Relaxed point defects in ZnAsK (P4/nmm)

Each is one defect in a periodic cell, named by the atoms that it adds and removes. Nearby atoms may have rearranged, and its site needn't be the most stable one. Unless it was free, the lattice is the bulk crystal's, which may come from another functional.

One Zn vacancy (As20K20Zn19), relaxed in r2SCAN:
59
Lattice="4.3114 8.6228 -7.8095 4.3114 8.6228 7.8095 8.6228 -4.3114 7.8095" pbc="T T T"
As 5.233 9.702 -6.365
K 5.397 5.429 -2.71
K 5.385 9.722 -2.718
As 7.534 7.551 -1.457
As 7.551 11.847 -1.457
As 3.234 3.386 -1.444
Zn 5.3 3.148 -0.001
Zn 7.487 5.369 -0.003
Zn 11.791 5.376 0.033
Zn 3.221 5.451 -0.033
Zn 9.686 7.535 -0.008
Zn 5.379 7.554 0.009
Zn 7.544 9.7 0
Zn 9.706 11.842 0.009
Zn 7.601 14.031 -0.003
As 5.542 1.073 1.443
As 5.361 5.392 1.447
As 9.618 5.387 1.444
As 9.726 14.005 1.446
As 5.395 9.706 1.458
As 9.691 9.69 1.458
K 3.235 -0.972 2.533
K 3.229 3.123 2.532
K 7.551 3.235 2.694
K 11.846 3.228 2.694
K 7.52 7.541 2.718
K 11.811 7.553 2.711
K 11.846 11.838 2.714
K 7.567 11.856 2.719
K 5.389 1.053 5.091
K 9.696 1.084 5.115
K 5.377 5.346 5.101
K 9.702 5.378 5.115
K 14.025 9.69 5.095
K 13.994 14.019 5.095
K 5.495 9.697 5.276
K 9.59 9.701 5.277
As 7.537 -1.107 6.362
As 7.543 3.151 6.366
As 11.854 3.311 6.366
As 7.541 7.388 6.365
As 11.86 7.57 6.362
As 11.852 11.855 6.353
As 16.167 11.855 6.354
Zn 9.782 -1.167 7.81
Zn 7.562 1.019 7.812
Zn 9.698 3.23 7.832
Zn 7.554 5.324 7.776
Zn 11.836 5.444 7.812
Zn 14.022 7.55 7.802
Zn 5.477 7.63 7.809
Zn 9.615 7.63 7.809
Zn 11.919 9.71 7.842
Zn 14.009 11.854 7.787
As 9.698 1.074 9.266
As 9.699 5.389 9.265
As 14.09 9.698 9.253
K 11.863 3.246 10.524
K 11.897 7.532 10.519
